Relaxed crystal structures

AgIn3Se5 (P1), relaxed in r2SCAN+rVV10:
{"group": "P1", "cell": {"a": 5.831, "b": 7.209, "c": 7.168, "alpha": 80.19, "beta": 65.94, "gamma": 66.05}, "sites": [["Ag", "1a", 0.6, 0.2, 0.6], ["In", "1a", 0.245, 0.4109, 0.178], ["In", "1a", 0.8435, 0.6298, 0.7981], ["In", "1a", 0.4096, 0.8366, 0.3923], ["Se", "1a", 0.1388, 0.2953, 0.9125], ["Se", "1a", 0.7753, 0.518, 0.4964], ["Se", "1a", 0.3455, 0.7458, 0.0807], ["Se", "1a", 0.9869, 0.9348, 0.7217], ["Se", "1a", 0.6218, 0.1072, 0.2545]]}

AgIn3Se5 (C2221), relaxed in r2SCAN+rVV10:
{"group": "C222_1", "cell": {"a": 29.363, "b": 5.874, "c": 5.878}, "sites": [["Ag", "4a", 0.3314, 0, 0], ["In", "4a", 0.56, 0, 0], ["In", "4a", 0.9411, 0, 0], ["In", "4a", 0.7501, 0, 0], ["Se", "4b", 0, 0.2533, 0.25], ["Se", "8c", 0.1084, 0.235, 0.7628], ["Se", "8c", 0.1966, 0.2119, 0.2112]]}

AgIn10Se16 (P-4m2), no spin, relaxed in r2SCAN+rVV10:
{"group": "P-4m2", "cell": {"a": 7.936, "c": 11.303}, "sites": [["Ag", "1c", 0.5, 0.5, 0.5], ["In", "2g", 0, 0.5, 0.753], ["In", "4j", 0.2532, 0, 0.6435], ["In", "4k", 0.2253, 0.5, 0.1247], ["Se", "4j", 0.2474, 0, 0.8796], ["Se", "4k", 0.2365, 0.5, 0.3663], ["Se", "4j", 0.2359, 0, 0.3877], ["Se", "4k", 0.2726, 0.5, 0.8817]]}

AgIn3Te2Se3 (P1), relaxed in r2SCAN+rVV10:
{"group": "P1", "cell": {"a": 6.018, "b": 7.42, "c": 7.426, "alpha": 79.35, "beta": 65.92, "gamma": 65.52}, "sites": [["Ag", "1a", 0.6, 0.2, 0.6], ["In", "1a", 0.2726, 0.4139, 0.1669], ["In", "1a", 0.8799, 0.6403, 0.7954], ["In", "1a", 0.4159, 0.8566, 0.3946], ["Se", "1a", 0.1611, 0.3084, 0.911], ["Te", "1a", 0.7908, 0.5158, 0.4994], ["Te", "1a", 0.3508, 0.7736, 0.0677], ["Se", "1a", 0.997, 0.9492, 0.7097], ["Se", "1a", 0.6276, 0.1182, 0.2609]]}

AgIn3TeSe4 (P1), relaxed in r2SCAN+rVV10:
{"group": "P1", "cell": {"a": 5.939, "b": 7.295, "c": 7.297, "alpha": 80.06, "beta": 65.34, "gamma": 66.11}, "sites": [["Ag", "1a", 0.6, 0.2, 0.6], ["In", "1a", 0.2223, 0.4095, 0.2002], ["In", "1a", 0.8081, 0.6333, 0.8102], ["In", "1a", 0.3857, 0.8337, 0.4059], ["Te", "1a", 0.1203, 0.2755, 0.9229], ["Se", "1a", 0.7483, 0.5231, 0.5092], ["Se", "1a", 0.3211, 0.7418, 0.1012], ["Se", "1a", 0.9626, 0.9295, 0.73], ["Se", "1a", 0.5912, 0.1042, 0.2728]]}

AgIn3Se5 (Cm), relaxed in r2SCAN+rVV10:
{"group": "Cm", "cell": {"a": 7.178, "b": 12.418, "c": 16.781, "beta": 90.34}, "sites": [["Se", "2a", 0, 0, 0.05], ["Se", "4b", -0.0032, 0.3338, 0.0439], ["Ag", "2a", 0.337, 0, 0.109], ["In", "4b", 0.3295, 0.3319, 0.0992], ["Se", "2a", 0.3432, 0, 0.2641], ["Se", "4b", 0.3299, 0.3285, 0.2607], ["In", "2a", 0.6723, 0, 0.3433], ["In", "4b", 0.6656, 0.3405, 0.3444], ["Se", "2a", -0.0068, 0, 0.4298], ["Se", "4b", 0.0055, 0.3292, 0.4343], ["Ag", "2a", -0.0047, 0, 0.5818], ["In", "4b", 0.0023, 0.3341, 0.5878], ["Se", "2a", 0.3328, 0, 0.6431], ["Se", "4b", 0.3356, 0.3326, 0.6511], ["Ag", "2a", 0.3332, 0, 0.799], ["In", "4b", 0.331, 0.3315, 0.8166], ["Se", "2a", 0.6626, 0, 0.8645], ["Se", "4b", 0.6674, 0.3376, 0.8657]]}

AgIn2GaTe3Se2 (P1), relaxed in r2SCAN+rVV10:
{"group": "P1", "cell": {"a": 6.011, "b": 7.415, "c": 7.35, "alpha": 80.55, "beta": 65.89, "gamma": 66.25}, "sites": [["Ag", "1a", 0.6, 0.2, 0.6], ["Ga", "1a", 0.2028, 0.4041, 0.1967], ["In", "1a", 0.7967, 0.5998, 0.8057], ["In", "1a", 0.3883, 0.803, 0.388], ["Te", "1a", 0.1348, 0.2709, 0.9256], ["Se", "1a", 0.7696, 0.5042, 0.4821], ["Se", "1a", 0.3159, 0.6992, 0.0952], ["Te", "1a", 0.9596, 0.9121, 0.7398], ["Te", "1a", 0.579, 0.106, 0.2622]]}
